Relaxed structures: amorphous Co76Ni14Hf10

A learned potential made each cell by melting and quenching, and DFT then relaxed it at 0 K.

A cell of the glass, with its volume free (76 Co, 10 Hf and 14 Ni atoms), relaxed in r2SCAN:
100
Lattice="10.5801 0 0 0 10.5801 0 0 0 10.5801" pbc="T T T"
Hf 2.994 9.863 0.016
Ni 1.156 3.349 0.218
Ni 4.159 7.437 0.229
Co 7.883 8.266 0.282
Co 5.178 3.004 0.436
Co 5.735 9.478 0.394
Co 9.602 4.393 0.566
Co 7.834 5.791 0.63
Co 6.77 1.104 0.883
Co 9.387 2.043 0.92
Co 8.707 10.328 1.227
Co 1.075 5.595 1.267
Co 4.261 1.125 1.361
Co 7.314 3.518 1.42
Co 6.087 7.137 1.459
Co 1.79 1.513 1.573
Co 0.542 10.199 1.569
Co 3.254 3.369 1.84
Co 10.494 7.995 1.826
Co 2.278 8.23 1.875
Ni 5.321 4.825 2.027
Co 4.53 8.677 2.346
Co 0.332 3.231 2.422
Co 3.375 6.161 2.355
Co 8.385 7.473 2.367
Co 6.926 9.279 2.554
Co 9.834 5.52 2.737
Co 2.776 10.362 2.806
Co 5.735 2.588 2.897
Co 7.419 5.534 2.96
Co 5.297 0.224 3.129
Co 7.714 1.126 3.08
Co 10.113 1.131 3.092
Co 8.695 3.382 3.261
Co 1.804 4.534 3.386
Co 1.309 6.844 3.388
Co 9.138 9.504 3.491
Co 3.546 1.931 3.739
Co 5.301 6.726 3.698
Co 0.905 9.394 3.919
Co 4.034 4.174 4.015
Co 3.193 8.206 4.205
Co 9.801 7.319 4.297
Co 1.421 1.416 4.452
Co 7.364 7.576 4.561
Co 5.381 9.076 4.709
Hf 6.362 4.377 4.935
Co 8.838 5.223 4.888
Co 3.073 6.034 4.915
Co 10.262 3.034 5.044
Co 7.468 10.19 4.999
Co 5.737 1.29 5.113
Co 0.561 5.433 5.115
Co 3.388 10.484 5.091
Co 7.952 2.18 5.232
Co 9.758 0.526 5.364
Ni 2.089 3.662 5.62
Co 1.199 7.698 5.612
Co 9.421 8.754 5.99
Co 1.224 10.189 6.141
Hf 5.192 7.092 6.395
Ni 4.331 4.552 6.514
Ni 3.175 8.626 6.604
Hf 3.627 2.025 6.705
Ni 7.783 6.53 6.677
Co 0.894 1.765 6.841
Co 8.354 4.113 6.808
Co 5.145 10.208 6.797
Co 7.13 8.84 6.947
Co 6.209 2.776 7.026
Co 10.092 6.434 6.965
Co 0.069 4.149 7.115
Ni 7.244 0.711 7.219
Ni 9.203 1.99 7.352
Hf 2.219 5.798 7.351
Co 9.307 10.214 7.744
Co 6.382 5.021 7.788
Hf 0.783 8.556 8.103
Ni 2.869 10.517 8.102
Co 1.914 3.3 8.407
Co 8.824 7.895 8.454
Co 4.529 6.159 8.608
Ni 4.621 3.609 8.697
Co 5.006 8.795 8.675
Ni 8.697 5.474 8.807
Co 2.976 7.789 8.817
Co 6.682 7.151 9.063
Hf 5.332 0.952 9.15
Co 10.021 3.237 9.158
Co 7.309 9.682 9.16
Hf 7.432 3.251 9.418
Co 0.556 5.335 9.351
Hf 0.65 1.011 9.465
Co 8.531 0.953 9.574
Co 3.103 2.076 10.045
Ni 10.042 9.284 10.152
Ni 5.828 5.205 10.273
Hf 3.168 4.986 10.389
Co 9.787 6.855 10.478
Co 1.485 7.485 10.473

A cell of the glass, with its volume free (76 Co, 10 Hf and 14 Ni atoms), relaxed in r2SCAN:
100
Lattice="10.5869 0 0 0 10.5869 0 0 0 10.5869" pbc="T T T"
Co 4.832 2.223 0.017
Hf 8.459 8.473 0.144
Co 9.304 0.557 0.18
Ni 0.596 8.846 0.334
Co 2.557 2.257 0.479
Ni 0.876 4.441 0.474
Hf 3.402 8.285 0.619
Co 5.985 0.103 0.767
Co 10.437 6.68 1.037
Co 0.377 2.066 1.305
Co 4.911 6.142 1.363
Co 7.563 6.199 1.425
Ni 6.103 8.293 1.555
Co 2.148 10.543 1.584
Co 6.381 2.559 1.673
Co 4.261 3.82 1.863
Co 2.418 5.903 1.901
Ni 8.535 1.746 1.98
Ni 7.899 9.93 2.131
Co 4.014 1.543 2.247
Hf 9.428 4.277 2.178
Co 1.982 3.501 2.398
Co 1.349 7.976 2.438
Co 4.334 9.881 2.544
Hf 10.41 10.25 2.528
Co 6.458 4.574 2.639
Ni 6.361 0.807 3.079
Co 4.091 7.687 3.159
Hf 8.807 7.678 3.15
Co 6.201 6.722 3.399
Co 1.838 1.314 3.52
Ni 0.181 6.072 3.523
Co 4.055 5.247 3.621
Co 10.269 2.105 3.736
Co 5.408 2.846 3.906
Co 7.825 2.897 4.023
Co 2.367 9.627 3.972
Co 8.135 5.442 4.113
Co 8.503 0.435 4.23
Hf 6.283 9.157 4.32
Co 1.613 4.442 4.403
Co 4.408 0.701 4.453
Co 3.257 2.856 4.565
Ni 0.234 8.463 4.603
Hf 2.276 6.963 4.887
Ni 9.891 4.134 4.968
Co 6 4.878 4.998
Co 0.135 0.157 5.246
Co 6.641 1.238 5.436
Co 4.934 6.881 5.445
Co 8.606 8.928 5.511
Ni 4.173 9.152 5.744
Co 2.497 0.67 5.791
Co 7.261 6.965 5.811
Co 0.834 2.469 5.869
Co 9.011 2.104 5.963
Co 3.734 4.848 5.977
Hf 9.818 6.422 6.152
Ni 5.375 3.085 6.332
Co 7.695 4.204 6.323
Co 1.971 9.145 6.51
Co 1.334 4.721 6.644
Co 4.642 0.861 6.804
Co 8.706 0.074 6.937
Co 2.983 2.747 6.883
Co 10.408 8.829 7.033
Co 6.401 9.818 7.048
Co 3.568 7.154 7.307
Ni 9.844 3.812 7.383
Co 0.7 0.573 7.505
Co 6.983 1.768 7.645
Co 5.644 5.214 7.619
Co 1.37 6.972 7.625
Co 5.858 7.616 7.632
Co 8.138 8.335 7.91
Co 7.995 5.966 8.124
Co 2.991 5.039 8.231
Co 4.05 9.311 8.202
Co 2.887 0.842 8.419
Co 9.348 1.643 8.56
Co 4.535 3.17 8.558
Co 7.814 3.669 8.578
Co 0.208 5.271 8.834
Hf 1.303 2.952 8.884
Co 1.788 9.033 8.88
Co 5.416 0.703 8.974
Co 9.983 9.855 8.988
Ni 10.122 7.46 9.074
Co 7.639 10.448 9.109
Co 4.326 6.586 9.492
Co 5.798 9.032 9.689
Co 6.585 6.891 9.857
Co 1.81 6.576 10.043
Co 1.072 0.513 10.119
Ni 7.329 1.94 10.182
Co 9.453 3.122 10.323
Co 8.912 5.474 10.266
Hf 6.244 4.443 10.404
Co 3.717 0.106 10.483
Co 3.312 4.571 10.507

A cell of the glass, with its volume free (76 Co, 10 Hf and 14 Ni atoms), relaxed in r2SCAN:
100
Lattice="10.5813 0 0 0 10.5813 0 0 0 10.5813" pbc="T T T"
Co 3.446 2.293 0.004
Co 0.797 5.394 0.051
Co 3.241 7.143 0.287
Co 4.928 4.713 0.414
Co 0.736 1.201 0.461
Hf 2.58 9.832 0.474
Co 9.866 3.313 0.558
Co 8.608 1.244 0.755
Co 9.154 5.698 0.85
Ni 9.584 9.786 0.848
Co 4.733 0.431 1.097
Hf 6.166 2.472 1.13
Co 8.095 7.825 1.109
Co 6.982 10.087 1.217
Co 1.533 3.375 1.337
Hf 0.455 7.673 1.318
Ni 4.947 8.619 1.508
Co 6.959 5.843 1.733
Co 2.31 5.547 1.825
Co 2.665 1.443 2.116
Co 3.731 3.723 2.089
Co 8.302 3.563 2.191
Co 4.734 6.339 2.221
Co 2.821 7.789 2.5
Ni 0.967 9.994 2.508
Co 0.011 4.866 2.571
Hf 10.357 1.731 2.801
Ni 7.495 1.204 2.976
Co 3.554 10.005 2.985
Ni 5.79 4.231 3.14
Co 9.298 7.011 3.086
Co 6.723 7.819 3.089
Co 5.847 9.962 3.317
Hf 8.708 9.581 3.442
Co 1.843 3.323 3.686
Co 8.066 5.245 3.671
Co 1.182 6.642 3.804
Hf 4.724 1.939 3.951
Ni 4.46 7.964 4.226
Hf 3.508 5.341 4.333
Co 2.253 0.842 4.378
Co 9.796 3.666 4.447
Co 2.033 8.858 4.382
Co 7.352 3.006 4.457
Co 6.129 6.158 4.609
Co 0.162 10.455 4.825
Ni 8.982 1.42 5.012
Ni 6.729 0.505 5.197
Co 10.052 5.879 5.176
Co 8.17 7.379 5.235
Co 10.383 8.205 5.158
Co 4.295 10.258 5.214
Co 0.689 2.158 5.431
Co 6.299 8.677 5.639
Co 3.125 2.952 5.735
Co 1.244 4.575 5.721
Co 8.112 4.715 5.881
Co 8.69 9.892 6.196
Hf 5.53 4.025 6.319
Ni 4.589 6.72 6.376
Co 1.645 9.744 6.432
Hf 1.847 7.151 6.527
Ni 5.148 1.522 6.748
Co 2.904 0.911 6.87
Co 6.919 6.346 6.906
Co 10.427 0.707 7.125
Co 9.837 3.67 7.052
Ni 4.144 9.065 7.138
Hf 7.76 1.837 7.213
Co 3.154 4.941 7.259
Co 1.404 2.852 7.44
Co 9.593 6.385 7.468
Co 8.09 8.27 7.633
Co 10.407 8.812 7.564
Co 6.372 10.088 7.616
Co 7.575 4.389 8.078
Co 3.618 2.917 8.246
Co 0.994 5.169 8.165
Co 5.808 7.78 8.206
Co 3.57 7.057 8.604
Co 2.399 9.225 8.562
Co 5.341 5.365 8.651
Ni 8.676 10.471 8.819
Co 4.271 0.648 8.91
Co 1.906 1.055 8.958
Co 5.735 2.929 9.038
Co 10.136 1.926 9.056
Co 9.541 4.642 9.266
Co 7.721 6.479 9.302
Ni 1.142 7.364 9.257
Co 0.369 9.935 9.507
Co 8.029 2.549 9.6
Co 1.34 3.271 9.659
Ni 3.028 4.921 9.736
Co 9.452 7.99 9.658
Co 4.759 9.133 9.723
Co 6.489 0.671 9.75
Co 7.176 8.884 9.804
Co 7.212 4.54 10.432
Co 5.707 6.946 10.532

A cell of the glass, with its volume free (76 Co, 10 Hf and 14 Ni atoms), relaxed in r2SCAN:
100
Lattice="10.5889 0 0 0 10.5889 0 0 0 10.5889" pbc="T T T"
Co 0.205 5.012 0.038
Co 7.614 2.8 0.1
Ni 4.814 7.261 0.139
Co 2.591 3.983 0.493
Ni 5.945 5.118 0.469
Hf 2.243 6.707 0.519
Co 2.952 9.497 0.471
Co 2.875 1.638 0.655
Co 0.689 2.717 0.651
Co 4.902 2.935 0.709
Ni 0.858 0.363 0.806
Co 9.696 9.195 0.781
Co 4.682 0.262 1.142
Co 9.235 1.308 1.214
Ni 8.02 5.741 1.41
Co 6.694 1.237 1.547
Co 10.346 6.871 1.53
Co 6.225 9.118 1.509
Ni 9.344 3.739 1.612
Co 1.252 8.84 1.891
Co 5.993 6.843 2.162
Co 8.155 10.079 2.24
Ni 0.968 4.715 2.41
Hf 4.011 4.978 2.35
Co 2.46 0.357 2.641
Hf 6.864 3.602 2.648
Ni 8.283 7.785 2.57
Hf 3.971 8.588 2.693
Co 4.442 1.875 2.791
Co 2.337 2.816 2.781
Co 0.12 2.149 2.949
Co 1.998 6.834 3.106
Co 10.475 10.432 3.11
Co 9.321 5.652 3.251
Co 8.275 1.501 3.497
Co 6.078 10.568 3.467
Co 10.541 8.028 3.709
Co 7.077 5.809 3.823
Co 6.47 8.304 4.088
Co 9.251 3.564 4.248
Co 4.525 6.614 4.337
Co 2.05 9.345 4.302
Co 8.436 9.8 4.535
Ni 5.849 2.001 4.607
Co 0.423 5.769 4.63
Ni 5.109 4.306 4.673
Co 2.72 4.999 4.68
Co 3.974 0.284 4.884
Co 1.654 1.014 4.882
Co 3.465 2.605 4.894
Co 0.96 3.409 4.886
Co 8.722 7.301 4.989
Co 9.99 1.356 5.213
Ni 2.052 7.298 5.362
Co 4.211 8.599 5.439
Co 7.248 3.699 5.516
Co 0.006 9.63 5.461
Co 6.138 10.064 5.761
Co 7.69 1.334 5.879
Co 9.128 5.214 5.991
Hf 6.469 6.414 6.116
Co 7.91 8.731 6.634
Co 1.264 5.171 6.673
Co 9.277 2.884 6.848
Co 3.094 3.712 6.901
Hf 10.518 7.526 6.947
Ni 2.182 9.194 6.886
Ni 2.877 1.177 7.029
Hf 5.358 1.845 7.115
Co 0.892 2.717 7.136
Co 9.07 0.141 7.196
Co 5.215 4.438 7.18
Hf 3.577 6.517 7.155
Co 0.683 0.369 7.303
Co 4.401 9.798 7.454
Co 7.64 4.268 7.755
Co 8.275 6.724 7.999
Co 5.848 8.081 8.088
Co 6.88 10.263 8.144
Co 10.066 5.034 8.188
Co 7.789 1.873 8.464
Co 1.529 6.572 8.739
Co 6.1 5.941 8.802
Ni 8.994 9.037 8.837
Co 1.624 4.145 8.905
Co 3.662 2.755 9.086
Co 3.39 8.249 9.087
Co 1.441 1.645 9.213
Ni 5.958 3.558 9.233
Co 3.477 0.359 9.252
Hf 0.976 9.263 9.391
Co 9.788 0.721 9.482
Co 9.764 3.082 9.497
Co 3.952 5.135 9.506
Co 5.749 1.234 9.786
Co 10.02 7.055 9.761
Co 8.275 4.995 9.87
Co 5.339 9.493 9.884
Hf 7.489 7.702 10.407
Co 7.703 10.555 10.377
